Relaxed structures from a DFT study of these cases:
- the reaction Zn(CH3)* + F* + CH4(g) → Zn(CH3)2* + HF(g) at a top Zn atom (originally bonded to 4 F and 1 O) on fluorinated wurtzite ZnO(10-10), with 11.9 F per nm²
- the reaction Zn(CH3)2* → Zn vacancy + Zn(CH3)2(g) at a top Zn atom (originally bonded to 4 F and 1 O) on fluorinated wurtzite ZnO(10-10), with 11.9 F per nm²
- a top Zn atom (originally bonded to 4 F and 1 O) carrying 1 CH3 (the surface has 1 F fewer) on fluorinated wurtzite ZnO(10-10), with 11.9 F per nm²
- the reaction Zn* + 2 F* → Zn vacancy + ZnF2(g) at a top Zn atom (originally bonded to 4 F and 1 O) on fluorinated wurtzite ZnO(10-10), with 11.9 F per nm²
- a top Zn atom (originally bonded to 4 F and 1 O) carrying 2 CH3 (the surface has 2 F fewer) on fluorinated wurtzite ZnO(10-10), with 11.9 F per nm²
- the reaction Zn* + 2 F* + 2 CH4(g) → Zn vacancy + Zn(CH3)2(g) + 2 HF(g) at a top Zn atom (originally bonded to 4 F and 1 O) on fluorinated wurtzite ZnO(10-10), with 11.9 F per nm²
- the reaction Zn(CH3)* + F* + Al(CH3)3(g) → Zn(CH3)2* + AlF(CH3)2(g) at a top Zn atom (originally bonded to 4 F and 1 O) on fluorinated wurtzite ZnO(10-10), with 11.9 F per nm²
- the reaction Zn* + 2 F* + 2 Al(CH3)3(g) → Zn vacancy + Zn(CH3)2(g) + 2 AlF(CH3)2(g) at a top Zn atom (originally bonded to 4 F and 1 O) on fluorinated wurtzite ZnO(10-10), with 11.9 F per nm²

They can include metastable forms and reference structures, such as a clean host or a free molecule. Learned potentials proposed many of the starting structures, and made any amorphous part.

A slab (C2F30H6O48Zn64), relaxed in r2SCAN+rVV10 with the first 72 atoms held:
150
Lattice="12.232 0 0 -5.4269 10.9622 0 0 0 32.5" pbc="T T F"
F 7.604 2.604 6
F 3.189 5.344 6
F -1.225 8.085 6
F 6.592 10.825 6
F 5.708 0.108 6.566
F 1.293 2.848 6.566
F 9.11 5.589 6.566
F 4.696 8.329 6.566
Zn 0.763 1.065 7.164
Zn 8.58 3.806 7.164
Zn 4.166 6.546 7.164
Zn -0.249 9.287 7.164
Zn 6.806 1.475 7.353
Zn 2.391 4.216 7.353
Zn -2.023 6.957 7.353
Zn 5.794 9.697 7.353
O 2.419 0.333 7.753
O 10.237 3.073 7.753
O 5.822 5.814 7.753
O 1.407 8.554 7.753
F 8.484 0.379 7.923
F 4.069 3.119 7.923
F -0.345 5.86 7.923
F 7.472 8.6 7.923
O 11.643 0.29 8.563
Zn 10.093 1.431 8.645
O 7.228 3.031 8.563
Zn 5.678 4.171 8.645
O 2.813 5.771 8.563
Zn 1.264 6.912 8.645
O -1.601 8.512 8.563
Zn -3.151 9.652 8.645
Zn 3.641 1.34 8.679
Zn -0.774 4.081 8.679
Zn 7.043 6.822 8.679
Zn 2.629 9.562 8.679
F 5.519 0.695 8.988
F 1.105 3.436 8.988
F 8.922 6.176 8.988
F 4.507 8.917 8.988
Zn 12.2 0.006 10.413
Zn 7.785 2.747 10.413
Zn 3.371 5.487 10.413
Zn -1.044 8.228 10.413
O 9.46 1.704 10.505
O 5.045 4.444 10.505
O 0.63 7.185 10.505
O -3.784 9.925 10.505
O 3.331 1.725 10.573
O -1.083 4.466 10.573
O 6.734 7.206 10.573
O 2.319 9.947 10.573
Zn 6.114 0.017 10.766
Zn 1.699 2.757 10.766
Zn -2.716 5.498 10.766
Zn 5.102 8.238 10.766
Zn 9.171 0.023 11.44
Zn 10.832 2.724 11.447
Zn 4.756 2.763 11.44
Zn 0.342 5.504 11.44
Zn 6.417 5.465 11.447
Zn -4.073 8.244 11.44
Zn 2.002 8.205 11.447
Zn -2.412 10.946 11.447
O 0.27 1.677 11.48
O 6.446 1.766 11.519
O 8.087 4.417 11.48
O 2.031 4.507 11.519
O -2.384 7.247 11.519
O 3.673 7.158 11.48
O -0.742 9.898 11.48
O 5.433 9.988 11.519
O 2.48 0.294 13.325
O 8.669 0.389 13.311
O 10.319 3.049 13.324
O 4.255 3.137 13.312
O 5.88 5.793 13.325
O -0.205 5.853 13.335
O 1.491 8.566 13.32
O 7.647 8.584 13.314
Zn -0.219 9.544 13.339
Zn 0.814 1.357 13.355
Zn 6.995 1.414 13.382
Zn 2.58 4.145 13.378
Zn 8.628 4.05 13.35
Zn 4.202 6.834 13.355
Zn -1.897 6.862 13.387
Zn 5.958 9.616 13.367
Zn 3.938 1.365 14.027
Zn -0.502 4.1 14.13
Zn 7.331 6.832 14.056
O 5.552 0.321 14.162
O 1.159 3.101 14.248
Zn 1.183 6.88 14.231
O 4.522 8.574 14.222
Zn 2.858 9.671 14.235
O 11.703 0.319 14.299
O 2.808 5.837 14.331
O 8.95 5.778 14.299
O -1.579 8.534 14.328
Zn 10.033 1.365 14.37
O 7.289 3.08 14.366
Zn 5.61 4.112 14.392
Zn -3.267 9.608 14.392
F 3.299 1.867 15.809
F -1.169 4.537 15.94
F 6.733 7.451 15.858
O 2.256 10.142 16.022
F 0.716 7.477 16.136
Zn 4.906 8.228 16.103
Zn 0.464 10.908 16.08
Zn 0.078 0.063 16.165
O 9.532 1.72 16.209
Zn 1.492 2.724 16.159
O 5.044 4.568 16.185
Zn 9.282 5.336 16.189
Zn 3.41 5.623 16.19
Zn -1.112 8.375 16.206
Zn 7.826 2.714 16.256
O -3.79 9.867 16.257
F 5.991 1.872 16.575
F -2.551 7.168 16.889
F 5.292 9.994 16.891
O 0.19 1.73 16.984
O 3.607 7.275 17.048
F 2.479 4.116 17.085
O -0.78 9.958 17.102
O 8.009 4.402 17.213
Zn 2.268 8.577 17.202
Zn 8.856 0.236 17.304
Zn 4.431 2.972 17.381
Zn 10.825 2.675 17.455
Zn 6.295 5.33 17.484
Zn 8.034 8.351 17.481
Zn -2.436 10.744 17.649
F 3.447 1.548 18.284
F 8.003 1.808 18.324
F 6.947 6.98 18.279
F 2.882 9.835 18.559
F 5.549 3.925 18.688
F -3.369 9.478 18.812
H -1.917 4.801 18.922
C -1.366 3.86 19.002
Zn 8.004 3.615 19.13
H -0.305 4.117 19.097
H -1.659 3.37 19.932
C 7.845 4.344 20.902
H 7.809 5.434 20.861
H 6.917 3.981 21.344
H 8.684 4.045 21.53
